Relaxed structures from a DFT study of the aqueous equilibrium [GeCl5(H2O)]⁻ + Cl⁻ ⇌ [GeCl6]²⁻ + H2O

They can include metastable forms and fragments. Learned potentials proposed many of the starting structures.

A dissolved species (6 Cl and 1 Ge atoms, charge -2, singlet), relaxed in B3LYP-D4 in a continuum of water:
7
pbc="F F F"
Ge 0 0 0
Cl 1.206 1.75 -0.999
Cl -0.625 -0.78 -2.125
Cl -1.207 -1.751 0.999
Cl -1.916 1.357 0.064
Cl 0.625 0.781 2.126
Cl 1.917 -1.357 -0.065

A dissolved species with 12 outer waters (6 Cl, 1 Ge, 24 H and 12 O atoms, charge -2, singlet), relaxed in B3LYP-D4 in a continuum of water:
43
pbc="F F F"
Ge 1.451 -0.075 -1.061
Cl 2.755 1.719 -1.812
Cl 0.207 0.005 -3.07
Cl 0.161 -1.965 -0.421
Cl -0.07 1.363 -0.081
Cl 2.655 -0.199 0.893
Cl 2.95 -1.572 -2.096
O 0.325 -2.238 2.834
H 0.299 -2.247 1.859
H 0.171 -1.284 3.047
O 1.045 4.477 -1.581
H 0.627 4.651 -0.724
H 1.572 3.666 -1.438
O -3.177 2.974 -2.062
H -2.292 3.124 -2.484
H -3.077 3.293 -1.152
O -2.845 -0.954 0.333
H -3.004 -0.476 -0.523
H -1.91 -1.227 0.26
O -0.744 3.199 -3.285
H -0.411 2.284 -3.227
H -0.142 3.711 -2.696
O -0.177 0.458 3.145
H 0.162 0.744 2.278
H -1.16 0.501 3.035
O -4.419 -3.227 0.487
H -4.41 -3.48 1.422
H -3.853 -2.42 0.443
O -3.02 0.225 -2.109
H -3.125 1.208 -2.063
H -2.09 0.1 -2.373
O 5.768 -0.066 -1.289
H 4.955 -0.561 -1.503
H 5.448 0.837 -1.141
O 2.91 -3.099 3.099
H 3.465 -2.347 3.353
H 1.989 -2.734 3.064
O -2.895 0.478 2.67
H -2.927 0.013 1.796
H -3.214 1.375 2.49
O 3.505 -3.756 0.444
H 3.29 -3.472 1.362
H 3.252 -3.007 -0.122
